Relaxed crystal structures

Ag2HgSiTe3Se (P1), relaxed in r2SCAN+rVV10:
{"group": "P1", "cell": {"a": 6.323, "b": 6.244, "c": 7.505, "alpha": 64.76, "beta": 64.91, "gamma": 90.02}, "sites": [["Ag", "1a", 0, 0, 0], ["Ag", "1a", 0.7898, 0.2157, 0.468], ["Hg", "1a", 0.2629, 0.7267, 0.5022], ["Si", "1a", 0.489, 0.4675, 0.0025], ["Te", "1a", 0.6257, 0.5824, 0.2285], ["Te", "1a", 0.3902, 0.8428, 0.7674], ["Te", "1a", 0.8428, 0.3655, 0.7507], ["Se", "1a", 0.1783, 0.1342, 0.2175]]}
